Relaxed surfaces of Sr3NiZn2 (Pnma)

Miller indices refer to the conventional cell with roughly a = 12.7 Å, b = 4.4 Å, c = 13.1 Å. A slab's termination, or an adsorbate's site, needn't be the most stable one. Unless it was free, the lattice is the bulk crystal's, which may come from another functional.

A (101) slab (4 Ni, 12 Sr and 8 Zn atoms), relaxed in RPBE:
24
Lattice="4.4492 0 0 0 18.5747 0 0 0 24.4852" pbc="T T F"
Sr 1.112 13.167 7.807
Sr 3.337 16.921 8.414
Sr 1.112 8.788 9.518
Zn 3.337 11.513 9.674
Ni 3.337 14.073 9.786
Zn 3.337 1.787 9.863
Zn 1.112 15.31 10.142
Sr 1.112 4.299 10.568
Zn 3.337 6.798 11.059
Sr 1.112 0.162 11.555
Sr 1.112 12.533 11.816
Ni 1.112 7.085 12.214
Ni 3.337 2.45 12.271
Sr 3.337 15.576 12.669
Sr 3.337 9.372 12.93
Zn 1.112 2.736 13.427
Sr 3.337 5.236 13.917
Zn 3.337 12.799 14.344
Zn 1.112 7.747 14.622
Ni 1.112 14.036 14.699
Zn 1.112 16.596 14.811
Sr 3.337 0.747 14.967
Sr 1.112 11.188 16.072
Sr 3.337 14.942 16.678

A (101) slab with O added as an adsorbate (8 Ni, 1 O, 24 Sr and 16 Zn atoms), relaxed in RPBE with the first 30 atoms held:
49
Lattice="8.8984 0 0 0 18.5747 0 0 0 24.4852" pbc="T T F"
Sr 1.112 13.167 6.557
Sr 5.562 13.167 6.557
Sr 3.337 16.921 7.164
Sr 7.786 16.921 7.164
Sr 1.112 8.788 8.268
Sr 5.562 8.788 8.268
Zn 3.337 11.513 8.424
Zn 7.786 11.513 8.424
Ni 3.337 14.073 8.536
Ni 7.786 14.073 8.536
Zn 3.337 1.787 8.613
Zn 7.786 1.787 8.613
Zn 1.112 15.31 8.892
Zn 5.562 15.31 8.892
Sr 1.112 4.299 9.318
Sr 5.562 4.299 9.318
Zn 3.337 6.798 9.809
Zn 7.786 6.798 9.809
Sr 1.112 0.162 10.305
Sr 5.562 0.162 10.305
Sr 1.112 12.533 10.566
Sr 5.562 12.533 10.566
Ni 3.337 2.45 11.021
Ni 7.786 2.45 11.021
Ni 1.112 7.085 10.964
Ni 5.562 7.085 10.964
Sr 3.337 15.576 11.419
Sr 7.786 15.576 11.419
Sr 3.337 9.372 11.68
Sr 7.786 9.372 11.68
Zn 1.112 2.743 12.175
Zn 5.562 2.743 12.175
Sr 3.337 5.226 12.667
Sr 7.786 5.236 12.668
Zn 3.336 12.798 12.943
Zn 7.787 12.748 13.136
Zn 1.138 7.737 13.374
Zn 5.536 7.737 13.374
Ni 1.066 14.061 13.35
Ni 5.61 14.061 13.351
Zn 1.172 16.559 13.583
Zn 5.503 16.559 13.583
Sr 3.337 0.747 13.717
Sr 7.786 0.748 13.712
Sr 1.337 11.239 15.025
Sr 5.334 11.24 15.025
Sr 7.788 14.971 15.375
Sr 3.337 14.472 15.569
O 3.336 12.134 15.743

A (101) slab with O added as an adsorbate (8 Ni, 1 O, 24 Sr and 16 Zn atoms), relaxed in RPBE with the first 30 atoms held:
49
Lattice="8.8984 0 0 0 18.5747 0 0 0 24.4852" pbc="T T F"
Sr 1.112 13.167 6.557
Sr 5.562 13.167 6.557
Sr 3.337 16.921 7.164
Sr 7.786 16.921 7.164
Sr 1.112 8.788 8.268
Sr 5.562 8.788 8.268
Zn 3.337 11.513 8.424
Zn 7.786 11.513 8.424
Ni 3.337 14.073 8.536
Ni 7.786 14.073 8.536
Zn 3.337 1.787 8.613
Zn 7.786 1.787 8.613
Zn 1.112 15.31 8.892
Zn 5.562 15.31 8.892
Sr 1.112 4.299 9.318
Sr 5.562 4.299 9.318
Zn 3.337 6.798 9.809
Zn 7.786 6.798 9.809
Sr 1.112 0.162 10.305
Sr 5.562 0.162 10.305
Sr 1.112 12.533 10.566
Sr 5.562 12.533 10.566
Ni 3.337 2.45 11.021
Ni 7.786 2.45 11.021
Ni 1.112 7.085 10.964
Ni 5.562 7.085 10.964
Sr 3.337 15.576 11.419
Sr 7.786 15.576 11.419
Sr 3.337 9.372 11.68
Sr 7.786 9.372 11.68
Zn 1.112 2.736 12.181
Zn 5.562 2.743 12.181
Sr 3.33 5.23 12.666
Sr 7.794 5.23 12.666
Zn 3.33 12.804 13.075
Zn 7.793 12.804 13.075
Ni 5.562 14.116 13.165
Zn 1.112 7.745 13.36
Zn 5.562 7.701 13.386
Zn 5.562 16.66 13.447
Ni 1.112 13.959 13.509
Sr 3.339 0.73 13.717
Sr 7.784 0.73 13.717
Zn 1.112 16.467 13.681
Sr 1.112 11.13 14.779
Sr 5.562 11.583 15.193
Sr 3.631 14.817 15.613
Sr 7.492 14.817 15.613
O 5.562 13.661 16.184

A (101) slab (8 Ni, 24 Sr and 16 Zn atoms), relaxed in RPBE with the first 30 atoms held:
48
Lattice="8.8984 0 0 0 18.5747 0 0 0 24.4852" pbc="T T F"
Sr 1.112 13.167 6.557
Sr 5.562 13.167 6.557
Sr 3.337 16.921 7.164
Sr 7.786 16.921 7.164
Sr 1.112 8.788 8.268
Sr 5.562 8.788 8.268
Zn 3.337 11.513 8.424
Zn 7.786 11.513 8.424
Ni 3.337 14.073 8.536
Ni 7.786 14.073 8.536
Zn 3.337 1.787 8.613
Zn 7.786 1.787 8.613
Zn 1.112 15.31 8.892
Zn 5.562 15.31 8.892
Sr 1.112 4.299 9.318
Sr 5.562 4.299 9.318
Zn 3.337 6.798 9.809
Zn 7.786 6.798 9.809
Sr 1.112 0.162 10.305
Sr 5.562 0.162 10.305
Sr 1.112 12.533 10.566
Sr 5.562 12.533 10.566
Ni 3.337 2.45 11.021
Ni 7.786 2.45 11.021
Ni 1.112 7.085 10.964
Ni 5.562 7.085 10.964
Sr 3.337 15.576 11.419
Sr 7.786 15.576 11.419
Sr 3.337 9.372 11.68
Sr 7.786 9.372 11.68
Zn 1.112 2.746 12.178
Zn 5.561 2.746 12.178
Sr 3.337 5.243 12.669
Sr 7.786 5.243 12.67
Zn 3.336 12.808 13.096
Zn 7.787 12.809 13.093
Zn 1.112 7.753 13.367
Zn 5.562 7.753 13.367
Ni 1.115 14.043 13.46
Ni 5.56 14.043 13.461
Zn 1.113 16.606 13.544
Zn 5.562 16.605 13.545
Sr 3.337 0.754 13.711
Sr 7.786 0.753 13.71
Sr 1.113 11.194 14.813
Sr 5.558 11.195 14.813
Sr 3.337 14.973 15.414
Sr 7.788 14.96 15.412
